Relaxed point defects in Bi2SCl4 (P21/m)

Each is one defect in a periodic cell, named by the atoms that it adds and removes. Nearby atoms may have rearranged, and its site needn't be the most stable one. Unless it was free, the lattice is the bulk crystal's, which may come from another functional.

One Bi vacancy (Bi23Cl48S12, net moment 1 μB), relaxed in r2SCAN+rVV10:
83
Lattice="7.0644 0 8.4008 14.1287 11.9879 16.8016 -6.5749 0 17.3001" pbc="T T T"
Cl 2.621 1.067 3.145
Cl 2.231 0.943 6.926
Bi 5.229 3.043 8.124
Bi -1.543 1.03 9.014
Cl 4.22 0.966 9.82
S 7.21 2.801 9.812
Cl 1.47 3.059 10.073
Cl 9.732 4.947 11.61
Cl -0.625 1.045 11.874
Bi 2.257 1.299 11.888
Cl 4.107 3.061 12.46
Cl 6.723 4.857 12.749
Cl 6.707 0.937 12.85
Bi 8.607 2.627 13.436
Bi 8.429 6.649 13.516
Cl 1.194 3.019 13.804
Cl 9.335 4.943 15.297
Cl 6.473 6.939 15.465
Cl -0.88 0.983 15.633
S 3.562 0.984 15.591
Cl 6.437 2.987 15.558
S 3.543 5.015 15.591
Bi 12.581 6.969 16.303
Bi 12.438 10.829 16.614
Bi 2.163 2.969 16.682
Bi 5.504 4.976 17.357
Cl 11.412 9.005 18.103
Cl 11.374 5.06 18.169
S 14.455 6.979 18.197
S 14.381 11.005 18.259
S 4.083 2.99 18.512
Cl 8.544 7.031 18.481
Cl 1.15 1.016 18.581
Cl -1.662 3.094 18.731
Cl 16.788 9.004 20.005
Cl 6.43 5.066 20.313
Bi 9.393 5.289 20.271
Bi -0.928 1.248 20.44
Bi 9.21 9.291 20.424
Cl 11.176 7.081 20.847
Cl 11.115 11.016 20.898
Cl 13.771 8.919 21.177
Cl 0.848 2.967 21.316
Cl 3.468 0.984 21.528
Cl 3.474 4.958 21.566
Bi 15.493 10.691 21.949
Bi 5.287 6.817 22.189
Cl 8.251 7.01 22.236
Bi 5.125 2.854 22.381
Cl -2.111 2.885 22.512
Cl 16.378 8.935 23.686
Cl 13.532 10.939 23.901
Cl 6.153 5.044 24.012
S 10.619 8.974 24.008
S 0.258 4.87 24.223
Cl 3.378 2.933 24.303
Cl 3.197 6.887 24.313
Bi 9.211 6.994 25.181
Bi 9.228 10.968 25.152
S 0.905 1.431 25.606
Bi 12.559 8.993 25.824
Bi 2.243 4.997 25.986
S 11.152 6.989 26.94
Cl 15.533 10.929 26.91
S 11.161 10.975 26.937
Cl 8.256 4.991 27.041
Cl 8.223 9.02 27.031
Cl 5.372 7 27.188
Cl 13.409 8.951 28.741
Bi 6.255 5.241 28.922
Bi 6.18 9.287 29.015
Cl 7.956 7.034 29.704
Cl 7.918 11.115 29.71
Cl 10.456 8.931 30.083
Cl 15.238 10.946 30.653
Cl 4.936 6.959 30.84
Bi 12.059 10.839 30.889
Cl 13.084 8.908 32.481
S 7.363 9.029 32.601
Cl 10.291 11.181 32.752
Bi 9.278 9.098 34.487
Cl 12.425 10.963 35.574
Cl 11.997 10.998 39.252
